Relaxed structures from a DFT study of interstitial H near the interface of SiO2 on Si(001) (model 2)

They can include metastable forms and reference structures, such as a clean host or a free molecule. Learned potentials proposed many of the starting structures, and made any amorphous part.

A periodic cell (H7O84Si167, charge -1), relaxed in r2SCAN:
258
Lattice="12.1738 0 0 0 12.1738 0 0.0833 -0.0539 29.9199" pbc="T T T"
H 12.107 8.164 0.052
Si 9.06 6.946 0.216
Si 7.028 10.75 0.55
O 7.837 7.937 0.636
Si 4.107 5.241 0.672
Si 0.932 0.412 0.823
O 8.588 5.582 0.947
O 3.866 6.795 1.05
H 3.518 1.237 1.099
Si 10.057 3.011 1.094
Si 11.156 7.749 1.099
O 2.043 11.423 1.136
Si 4.903 1.762 1.218
Si 0.019 4.101 1.22
Si 10.907 11.644 1.264
Si 7.314 8.831 1.935
O 3.003 9.101 1.863
Si 6.141 0.06 2.215
Si 8.73 4.585 2.244
Si 1.127 2.341 2.298
Si 4.738 3.757 2.375
Si 3.543 7.65 2.407
Si 2.517 10.558 2.445
Si 9.917 1.152 2.484
Si 12.046 6.063 2.475
Si 10.99 9.652 2.466
Si 6.742 4.253 3.549
Si 5.587 7.995 3.507
Si 7.92 0.672 3.637
Si 9.026 9.169 3.613
Si 4.348 11.496 3.615
Si 2.952 3.005 3.677
Si 1.797 6.679 3.697
Si 10.271 5.433 3.84
Si 0.645 10.214 3.819
Si 11.642 1.822 3.878
Si 6.134 6.119 4.897
Si 3.671 1.165 4.976
Si 7.342 2.482 5.024
Si 2.387 4.841 5.046
Si 9.639 7.336 5.047
Si 4.939 9.713 5.016
Si 8.481 10.987 4.99
Si 0.053 12.103 5.104
Si 10.934 3.628 5.196
Si 1.216 8.423 5.168
Si 5.487 1.835 6.338
Si 4.29 5.478 6.306
Si 10.341 11.496 6.342
Si 1.888 0.558 6.418
Si 7.86 6.688 6.412
Si 11.5 7.877 6.44
Si 3.1 9.092 6.4
Si 6.705 10.362 6.405
Si 9.139 2.905 6.522
Si 0.612 4.263 6.474
Si 6.067 0.019 7.731
Si 4.895 3.662 7.716
Si 8.517 4.834 7.741
Si 3.678 7.271 7.744
Si 1.274 2.414 7.766
Si 12.144 6.076 7.812
Si 7.278 8.524 7.764
Si 10.927 9.732 7.772
Si 2.473 10.911 7.777
Si 9.829 0.927 7.961
H 10.278 11.792 8.939
Si 7.851 0.588 9.134
Si 11.641 1.821 9.143
Si 3.085 3.04 9.114
Si 6.7 4.265 9.118
Si 10.311 5.467 9.145
Si 1.829 6.713 9.118
Si 5.461 7.925 9.13
Si 9.101 9.13 9.117
Si 0.606 10.336 9.107
Si 4.279 11.57 9.119
Si 3.668 1.203 10.498
Si 7.27 2.409 10.469
Si 10.954 3.624 10.465
Si 2.444 4.874 10.456
Si 6.099 6.106 10.471
Si 9.719 7.324 10.477
Si 1.222 8.54 10.498
Si 4.869 9.761 10.494
Si 8.523 10.957 10.479
Si 12.191 12.142 10.501
Si 9.12 2.959 11.804
Si 0.605 4.258 11.797
Si 4.275 5.484 11.815
Si 7.911 6.732 11.849
Si 11.54 7.943 11.846
Si 6.703 10.362 11.843
Si 1.858 0.555 11.876
Si 5.48 1.797 11.876
Si 3.04 9.187 11.864
Si 10.36 11.509 11.859
Si 1.251 2.438 13.136
Si 8.501 4.822 13.086
Si 12.124 6.08 13.132
Si 3.686 7.337 13.14
Si 9.712 1.134 13.208
Si 4.897 3.66 13.182
Si 7.344 8.597 13.223
Si 10.977 9.73 13.317
Si 6.034 12.122 13.262
Si 2.437 10.945 13.353
Si 11.598 1.799 14.447
Si 1.8 6.744 14.382
Si 3.075 3.041 14.504
Si 6.742 4.267 14.527
Si 10.269 5.43 14.463
Si 5.516 7.952 14.516
Si 7.869 0.519 14.596
Si 9.136 9.163 14.701
Si 0.599 10.346 14.762
Si 4.271 11.499 14.754
Si 2.536 4.984 15.694
Si 10.969 3.603 15.775
Si 6.352 6.198 15.819
Si 7.396 2.443 15.855
Si 9.4 7.113 15.872
Si 12.149 0.145 16.012
Si 3.665 1.283 15.962
Si 1.158 8.352 15.977
Si 4.86 9.566 16.119
Si 8.49 10.983 16.154
O 7.866 6.653 16.445
Si 0.604 4.488 16.952
Si 4.22 6.029 17.032
Si 11.485 7.289 17.131
Si 10.102 0.276 17.247
Si 5.561 1.986 17.2
Si 9.351 2.604 17.183
Si 1.792 0.91 17.341
Si 3.21 8.222 17.292
Si 6.751 9.952 17.544
O 12.118 5.855 17.613
O 5.304 3.322 18.096
H 2.156 11.958 18.239
O 6.022 0.844 18.257
Si 1.45 2.997 18.506
O 11.335 8.09 18.534
O 9.139 3.374 18.649
Si 4.256 4.398 18.701
O 3.001 8.529 18.902
O 2.876 3.605 19.047
Si 6.022 11.601 19.018
O 9.891 10.166 19.192
O 8.833 7.842 19.435
Si 7.279 8.388 19.35
Si 10.483 11.658 19.405
O 6.256 7.114 19.499
Si 10.239 8.645 19.557
O 4.529 11.366 19.623
O 0.461 2.911 19.792
O 12.054 11.671 19.868
O 4.864 4.932 20.105
Si 8.899 3.212 20.244
O 7.059 11.697 20.269
O 7.883 1.985 20.504
Si 2.939 8.33 20.507
H 7.054 9.197 20.572
O 9.644 0.08 20.664
Si 5.376 6.36 20.654
O 2.326 0.03 20.807
Si 8.113 0.474 21.029
O 10.304 2.889 20.975
O 8.24 4.505 20.973
O 4.073 7.27 21.003
O 1.442 7.905 20.953
O 10.971 8.66 20.991
Si 3.653 11.273 20.972
Si 11.889 2.742 21.204
O 3.237 9.739 21.225
Si 0.749 12.095 21.18
Si 12.195 7.901 21.729
O 0.158 1.299 21.782
O 11.713 6.363 21.803
O 6.307 5.997 21.94
O 4.556 11.727 22.226
O 0.134 3.841 22.296
Si 7.341 4.791 22.305
O 0.661 10.962 22.303
H 7.928 0.36 22.479
O 6.592 3.415 22.752
Si 12.014 5.277 22.948
O 0.116 8.616 23.192
O 8.252 5.228 23.578
Si 12.225 10.194 23.569
O 1.156 5.787 23.714
Si 4.598 0.011 23.769
O 4.966 1.577 23.754
O 10.714 10.741 23.789
O 10.82 5.292 24.019
Si 6.116 2.641 24.096
O 3.14 11.916 24.421
Si 9.426 4.786 24.612
O 5.709 11.396 24.621
O 9.546 3.171 24.72
O 7.331 1.847 24.832
O 8.205 10.641 24.763
O 0.967 10.485 24.88
O 3.242 5.223 25.007
O 5.617 6.351 24.963
O 6.326 8.877 24.953
Si 9.726 11.092 25.023
O 5.492 3.744 25.087
O 9.668 0.535 25.226
Si 1.658 5.407 25.188
Si 6.728 10.391 25.349
Si 8.836 1.912 25.441
Si 4.746 5.098 25.504
Si 2.389 10.977 25.495
O 0.98 3.98 25.603
Si 6.054 7.601 25.889
O 3.321 9.711 25.879
O 9.2 5.454 26.072
O 1.286 6.627 26.191
O 10.302 10.173 26.22
O 2.922 2.47 26.549
O 7.386 7.248 26.731
O 0.46 1.558 26.811
Si 1.383 2.915 26.766
O 4.857 7.907 26.932
O 2.154 11.756 26.888
O 8.777 2.231 27.02
O 6.675 10.538 26.978
O 4.724 5.159 27.119
H 3.627 2.635 27.185
Si 8.278 6.017 27.28
Si 3.735 9.002 27.287
O 12.019 8.504 27.489
Si 1.094 7.434 27.587
Si 11.124 9.875 27.57
Si 0.902 0.234 27.673
O 7.298 4.806 27.749
O 12.003 11.213 27.837
O 2.425 8.305 27.925
O 5.426 2.912 28.072
O 1.142 3.697 28.141
Si 5.765 4.503 28.154
O 5.51 0.294 28.259
O 4.422 10.058 28.316
Si 5.842 10.868 28.364
O 9.278 0.151 28.494
Si 8.877 1.721 28.537
O 9.155 6.57 28.527
O 0.926 6.279 28.725
O 10.002 9.789 28.757
Si 5.86 1.674 29.045
O 1.267 0.745 29.166
O 7.454 1.829 29.29
Si 1.311 4.788 29.303
O 9.878 2.65 29.396
O 5.493 5.119 29.611
Si 9.391 11.095 29.589
O 2.885 4.719 29.742

A periodic cell (H7O84Si167, charge -1), relaxed in r2SCAN:
258
Lattice="12.1738 0 0 0 12.1738 0 0.0833 -0.0539 29.9199" pbc="T T T"
H 12.108 8.189 0.051
Si 9.063 6.953 0.213
Si 7.021 10.75 0.549
Si 4.099 5.248 0.67
O 7.843 7.936 0.661
Si 0.925 0.411 0.824
O 8.597 5.574 0.92
H 3.515 1.23 1.101
Si 10.052 3.011 1.094
O 3.859 6.802 1.05
Si 11.159 7.761 1.094
O 2.034 11.422 1.141
Si 4.899 1.759 1.219
Si 0.014 4.1 1.222
Si 10.9 11.646 1.264
Si 7.31 8.841 1.947
O 2.975 9.1 1.878
Si 6.134 0.056 2.219
Si 8.725 4.594 2.231
Si 1.121 2.337 2.301
Si 4.724 3.757 2.37
Si 3.534 7.651 2.412
Si 9.91 1.153 2.486
Si 12.05 6.073 2.463
Si 10.985 9.657 2.472
Si 2.502 10.562 2.457
Si 6.727 4.27 3.53
Si 5.578 8.002 3.508
Si 7.918 0.663 3.642
Si 9.023 9.188 3.627
Si 4.34 11.495 3.62
Si 2.942 3.006 3.682
Si 1.795 6.675 3.702
Si 10.266 5.464 3.817
Si 0.629 10.223 3.835
Si 11.636 1.813 3.882
Si 6.121 6.121 4.891
Si 3.657 1.165 4.976
Si 7.301 2.483 4.993
Si 9.636 7.35 5.049
Si 4.933 9.715 5.024
Si 8.484 10.995 5.023
Si 2.382 4.839 5.056
Si 0.03 12.104 5.14
Si 10.961 3.663 5.156
Si 1.218 8.424 5.166
Si 5.468 1.835 6.34
Si 4.283 5.482 6.313
Si 1.881 0.558 6.429
Si 9.11 3.031 6.427
Si 7.845 6.698 6.399
Si 11.501 7.893 6.434
Si 3.093 9.095 6.408
Si 6.697 10.363 6.415
Si 10.319 11.536 6.42
Si 0.608 4.267 6.491
Si 6.059 0.024 7.732
Si 4.876 3.661 7.72
Si 9.722 1.19 7.776
Si 1.238 2.397 7.783
Si 8.495 4.872 7.763
Si 12.135 6.089 7.817
Si 3.67 7.274 7.753
Si 7.258 8.513 7.766
Si 10.919 9.724 7.796
Si 2.468 10.913 7.79
Si 7.866 0.634 9.085
Si 11.573 1.763 9.128
Si 3.063 3.035 9.12
Si 6.681 4.264 9.13
Si 1.824 6.713 9.126
Si 5.448 7.932 9.143
Si 9.099 9.053 9.102
Si 0.603 10.325 9.124
Si 4.28 11.567 9.13
Si 10.317 5.449 9.159
H 10.101 11.465 9.34
Si 8.781 11.031 10.307
Si 3.675 1.206 10.502
Si 7.271 2.409 10.473
Si 10.949 3.589 10.464
Si 2.441 4.874 10.461
Si 6.097 6.114 10.478
Si 9.721 7.294 10.499
Si 1.233 8.537 10.513
Si 4.91 9.78 10.515
Si 12.184 12.124 10.523
Si 9.119 2.953 11.815
Si 0.602 4.248 11.793
Si 4.275 5.485 11.82
Si 6.822 10.419 11.752
Si 1.864 0.563 11.87
Si 5.487 1.79 11.882
Si 7.906 6.734 11.866
Si 11.544 7.943 11.857
Si 3.064 9.194 11.861
Si 10.401 11.503 11.94
Si 1.255 2.437 13.14
Si 8.501 4.82 13.094
Si 12.127 6.073 13.131
Si 3.696 7.343 13.142
Si 9.714 1.138 13.239
Si 4.902 3.658 13.181
Si 7.352 8.641 13.19
Si 6.056 12.095 13.235
Si 2.444 10.947 13.35
Si 10.993 9.712 13.359
Si 1.808 6.742 14.379
Si 11.605 1.807 14.461
Si 3.08 3.042 14.506
Si 6.742 4.266 14.532
Si 10.272 5.43 14.466
Si 5.538 7.968 14.501
Si 7.86 0.52 14.602
Si 9.13 9.16 14.706
Si 4.286 11.504 14.741
Si 0.62 10.343 14.778
Si 2.542 4.986 15.697
Si 10.977 3.611 15.786
Si 6.36 6.206 15.811
Si 7.396 2.443 15.861
Si 9.402 7.114 15.874
Si 12.158 0.146 16.02
Si 3.673 1.281 15.959
Si 1.173 8.348 15.981
Si 4.865 9.57 16.111
Si 8.492 10.986 16.156
O 7.872 6.646 16.45
Si 0.61 4.498 16.96
Si 4.231 6.032 17.029
Si 11.492 7.296 17.13
Si 10.106 0.277 17.249
Si 5.563 1.987 17.204
Si 9.353 2.606 17.186
Si 1.802 0.916 17.345
Si 3.222 8.22 17.292
Si 6.752 9.957 17.543
O 12.127 5.865 17.625
O 5.306 3.323 18.101
H 2.166 11.968 18.247
O 6.02 0.847 18.263
Si 1.457 3.003 18.509
O 11.339 8.108 18.527
O 9.138 3.374 18.653
Si 4.262 4.404 18.701
O 3.011 8.531 18.903
Si 6.024 11.602 19.02
O 2.88 3.616 19.051
O 9.885 10.171 19.203
Si 7.284 8.392 19.347
O 8.838 7.841 19.428
Si 10.483 11.662 19.407
O 6.259 7.12 19.501
Si 10.241 8.649 19.555
O 4.532 11.365 19.629
O 0.467 2.915 19.797
O 12.055 11.672 19.87
O 4.871 4.937 20.106
Si 8.901 3.214 20.248
O 7.062 11.7 20.272
O 7.884 1.99 20.513
Si 2.943 8.332 20.507
H 7.066 9.2 20.57
O 9.647 0.088 20.667
Si 5.38 6.366 20.654
O 2.327 0.031 20.811
Si 8.115 0.477 21.032
O 10.307 2.893 20.977
O 8.243 4.509 20.978
O 4.076 7.273 21.008
O 1.445 7.907 20.95
O 10.972 8.657 20.989
Si 3.654 11.273 20.975
Si 11.892 2.744 21.206
O 3.237 9.74 21.229
Si 0.75 12.097 21.181
Si 12.198 7.901 21.726
O 0.159 1.3 21.784
O 11.718 6.362 21.803
O 6.31 6.003 21.943
O 4.554 11.729 22.231
O 0.135 3.84 22.303
Si 7.341 4.795 22.306
O 0.659 10.965 22.306
H 7.93 0.358 22.482
O 6.587 3.421 22.753
Si 12.015 5.278 22.95
O 0.117 8.616 23.19
O 8.25 5.228 23.584
Si 12.222 10.194 23.568
O 1.155 5.787 23.719
Si 4.593 0.016 23.772
O 4.961 1.582 23.759
O 10.71 10.738 23.791
O 10.819 5.295 24.02
Si 6.114 2.645 24.096
O 3.136 11.919 24.425
Si 9.426 4.789 24.614
O 5.705 11.403 24.628
O 9.547 3.174 24.725
O 7.33 1.849 24.83
O 8.201 10.643 24.767
O 0.962 10.485 24.881
O 3.24 5.218 25.016
O 5.609 6.356 24.959
O 6.318 8.883 24.952
Si 9.723 11.093 25.023
O 5.495 3.747 25.092
O 9.667 0.536 25.227
Si 1.655 5.403 25.191
Si 8.835 1.913 25.441
Si 6.723 10.395 25.35
Si 4.746 5.1 25.505
Si 2.384 10.977 25.495
O 0.978 3.976 25.605
Si 6.047 7.605 25.885
O 3.315 9.71 25.88
O 9.201 5.458 26.075
O 1.282 6.621 26.198
O 10.298 10.176 26.223
O 2.917 2.463 26.563
O 7.381 7.251 26.724
O 0.455 1.556 26.814
Si 1.378 2.912 26.77
O 4.854 7.911 26.933
O 2.148 11.753 26.891
O 8.771 2.23 27.021
O 6.67 10.538 26.98
O 4.729 5.164 27.121
H 3.625 2.651 27.189
Si 8.278 6.027 27.278
Si 3.729 9.002 27.287
O 12.014 8.505 27.489
Si 1.089 7.433 27.59
Si 11.12 9.875 27.571
Si 0.898 0.232 27.675
O 7.302 4.816 27.76
O 11.998 11.212 27.843
O 2.422 8.303 27.927
O 5.428 2.918 28.078
O 1.132 3.699 28.143
Si 5.768 4.51 28.158
O 5.506 0.297 28.259
O 4.415 10.06 28.316
Si 5.835 10.87 28.363
O 9.274 0.15 28.493
Si 8.873 1.72 28.537
O 9.152 6.595 28.521
O 0.915 6.282 28.732
O 9.997 9.787 28.759
Si 5.858 1.676 29.046
O 1.264 0.744 29.169
O 7.453 1.827 29.294
Si 1.303 4.789 29.304
O 9.876 2.647 29.398
O 5.488 5.126 29.614
Si 9.385 11.094 29.589
O 2.879 4.724 29.741

A periodic cell (H7O84Si167, net moment 1 μB), relaxed in r2SCAN:
258
Lattice="12.1738 0 0 0 12.1738 0 0.0833 -0.0539 29.9199" pbc="T T T"
H 12.12 8.188 0.053
Si 9.065 6.96 0.203
Si 7.022 10.755 0.536
Si 4.098 5.252 0.659
O 7.847 7.945 0.652
Si 0.927 0.416 0.811
O 8.599 5.587 0.925
O 3.846 6.803 1.047
H 3.519 1.24 1.113
Si 10.051 3.018 1.085
Si 11.159 7.765 1.087
O 2.036 11.43 1.137
Si 4.904 1.768 1.215
Si 0.013 4.108 1.211
Si 10.903 11.652 1.255
Si 7.309 8.848 1.933
O 2.977 9.104 1.878
Si 6.139 0.06 2.208
Si 8.725 4.6 2.227
Si 1.122 2.346 2.287
Si 4.727 3.767 2.365
Si 3.53 7.653 2.406
Si 2.506 10.569 2.447
Si 9.913 1.159 2.476
Si 12.046 6.076 2.459
Si 10.987 9.663 2.461
Si 6.729 4.283 3.528
Si 5.579 8.002 3.495
Si 7.921 0.669 3.63
Si 9.024 9.193 3.615
Si 4.344 11.502 3.608
Si 2.942 3.014 3.668
Si 1.788 6.681 3.7
Si 10.266 5.464 3.818
Si 0.631 10.227 3.823
Si 11.64 1.82 3.868
Si 6.123 6.135 4.896
Si 3.658 1.173 4.959
Si 7.297 2.487 4.981
Si 2.382 4.843 5.049
Si 9.632 7.356 5.042
Si 4.929 9.715 5.005
Si 8.483 10.999 5.01
Si 0.043 12.113 5.121
Si 10.965 3.661 5.154
Si 1.216 8.435 5.164
Si 5.463 1.847 6.326
Si 4.282 5.486 6.306
Si 1.886 0.568 6.415
Si 9.1 3.041 6.417
Si 7.851 6.714 6.406
Si 11.497 7.889 6.43
Si 3.097 9.097 6.4
Si 6.691 10.366 6.392
Si 10.329 11.543 6.391
Si 0.61 4.271 6.487
Si 6.051 0.021 7.699
Si 9.73 1.197 7.746
Si 4.871 3.664 7.712
Si 3.677 7.277 7.747
Si 1.238 2.396 7.775
Si 8.496 4.879 7.765
Si 12.139 6.092 7.818
Si 7.275 8.547 7.769
Si 10.943 9.737 7.773
Si 2.475 10.922 7.77
Si 7.895 0.593 9.082
Si 11.569 1.768 9.123
Si 3.061 3.036 9.115
Si 6.68 4.25 9.121
Si 1.832 6.714 9.124
Si 5.466 7.922 9.134
Si 9.118 9.131 9.117
Si 0.622 10.33 9.117
Si 4.281 11.576 9.114
Si 10.316 5.466 9.159
H 9.273 0.338 10.352
Si 3.662 1.202 10.493
Si 7.278 2.39 10.464
Si 10.94 3.596 10.465
Si 2.441 4.872 10.459
Si 6.101 6.101 10.478
Si 9.734 7.328 10.498
Si 1.231 8.535 10.512
Si 4.877 9.768 10.488
Si 8.547 10.952 10.509
Si 12.192 12.123 10.52
Si 9.117 2.941 11.81
Si 0.602 4.239 11.791
Si 4.275 5.482 11.818
Si 1.86 0.555 11.88
Si 5.478 1.791 11.868
Si 7.917 6.729 11.853
Si 11.558 7.931 11.867
Si 3.054 9.188 11.87
Si 6.694 10.382 11.856
Si 10.396 11.463 11.921
Si 1.251 2.432 13.143
Si 8.507 4.814 13.089
Si 12.132 6.059 13.135
Si 3.696 7.335 13.145
Si 9.717 1.119 13.22
Si 4.904 3.657 13.178
Si 7.37 8.603 13.224
Si 6.036 12.136 13.278
Si 11.015 9.685 13.375
Si 2.438 10.938 13.36
Si 1.81 6.734 14.385
Si 11.604 1.782 14.458
Si 3.085 3.032 14.503
Si 6.746 4.261 14.526
Si 10.275 5.418 14.467
Si 5.53 7.957 14.513
Si 7.878 0.512 14.612
Si 9.148 9.153 14.726
Si 0.625 10.332 14.8
Si 4.273 11.496 14.761
Si 2.549 4.975 15.696
Si 10.976 3.592 15.78
Si 6.361 6.193 15.818
Si 7.405 2.442 15.857
Si 9.407 7.098 15.882
Si 12.157 0.136 16.031
Si 3.671 1.28 15.968
Si 1.176 8.334 15.994
Si 4.868 9.561 16.123
Si 8.494 10.977 16.17
O 7.874 6.634 16.447
Si 0.616 4.473 16.953
Si 4.234 6.02 17.035
Si 11.494 7.276 17.14
Si 5.572 1.981 17.203
Si 9.356 2.601 17.191
Si 10.105 0.272 17.26
Si 3.226 8.208 17.302
Si 1.802 0.901 17.354
O 12.129 5.84 17.61
Si 6.754 9.945 17.553
O 5.32 3.316 18.1
O 6.04 0.834 18.247
H 2.173 11.943 18.24
Si 1.462 2.988 18.515
O 11.339 8.072 18.542
O 9.141 3.375 18.648
Si 4.271 4.39 18.707
O 3.015 8.522 18.906
O 2.889 3.599 19.042
Si 6.027 11.598 19.024
O 9.902 10.157 19.181
O 8.838 7.836 19.436
Si 7.283 8.381 19.359
Si 10.486 11.649 19.416
O 6.255 7.112 19.499
Si 10.244 8.637 19.562
O 4.531 11.373 19.62
O 0.471 2.909 19.797
O 12.058 11.67 19.869
O 4.872 4.929 20.109
Si 8.904 3.207 20.246
O 7.062 11.691 20.272
O 7.891 1.978 20.498
Si 2.947 8.329 20.515
H 7.06 9.193 20.577
O 9.645 0.063 20.674
Si 5.38 6.359 20.66
O 2.328 0.028 20.803
Si 8.115 0.469 21.036
O 10.311 2.878 20.968
O 8.246 4.501 20.975
O 4.076 7.264 21.01
O 1.446 7.913 20.953
O 10.975 8.662 20.994
Si 3.658 11.276 20.974
Si 11.895 2.738 21.208
O 3.252 9.739 21.225
Si 0.753 12.092 21.183
Si 12.2 7.902 21.732
O 0.163 1.295 21.785
O 11.72 6.363 21.799
O 6.316 5.998 21.941
O 4.559 11.738 22.224
O 0.133 3.84 22.298
Si 7.346 4.79 22.306
O 0.665 10.957 22.303
H 7.925 0.362 22.484
O 6.592 3.416 22.748
Si 12.018 5.279 22.947
O 0.117 8.613 23.196
O 8.256 5.226 23.58
Si 12.225 10.193 23.57
O 1.161 5.787 23.71
Si 4.595 0.02 23.768
O 4.96 1.586 23.76
O 10.714 10.742 23.788
O 10.824 5.296 24.018
Si 6.118 2.645 24.095
O 3.137 11.918 24.417
Si 9.432 4.788 24.612
O 5.707 11.406 24.621
O 9.552 3.173 24.721
O 7.334 1.847 24.825
O 8.204 10.648 24.761
O 6.322 8.887 24.948
O 0.964 10.485 24.882
O 3.245 5.215 25.008
O 5.613 6.36 24.954
Si 9.726 11.096 25.02
O 5.505 3.751 25.09
O 9.672 0.538 25.228
Si 1.661 5.404 25.183
Si 6.726 10.4 25.343
Si 8.838 1.914 25.436
Si 4.751 5.103 25.498
Si 2.388 10.978 25.491
O 0.982 3.978 25.599
Si 6.052 7.609 25.88
O 3.321 9.712 25.875
O 9.206 5.456 26.072
O 1.289 6.622 26.19
O 10.299 10.177 26.22
O 2.917 2.458 26.562
O 7.387 7.254 26.719
O 0.455 1.556 26.806
Si 1.38 2.912 26.762
O 4.862 7.913 26.932
O 2.153 11.754 26.887
O 8.768 2.234 27.017
O 6.672 10.547 26.975
O 4.731 5.169 27.116
H 3.627 2.663 27.181
Si 8.282 6.029 27.271
Si 3.734 9.003 27.281
O 12.018 8.505 27.487
Si 1.094 7.435 27.58
Si 11.125 9.876 27.565
Si 0.901 0.233 27.665
O 7.306 4.821 27.762
O 12.001 11.213 27.842
O 2.426 8.303 27.923
O 5.431 2.925 28.077
O 1.131 3.696 28.138
Si 5.771 4.518 28.152
O 5.5 0.302 28.26
O 4.416 10.062 28.314
Si 5.831 10.875 28.351
O 9.279 0.155 28.489
Si 8.872 1.723 28.53
O 9.158 6.596 28.516
O 0.919 6.285 28.725
O 10.003 9.788 28.758
Si 5.859 1.681 29.038
O 1.265 0.749 29.161
O 7.454 1.823 29.294
Si 1.305 4.792 29.29
O 9.873 2.652 29.394
O 5.488 5.133 29.61
Si 9.389 11.096 29.578
O 2.877 4.719 29.74
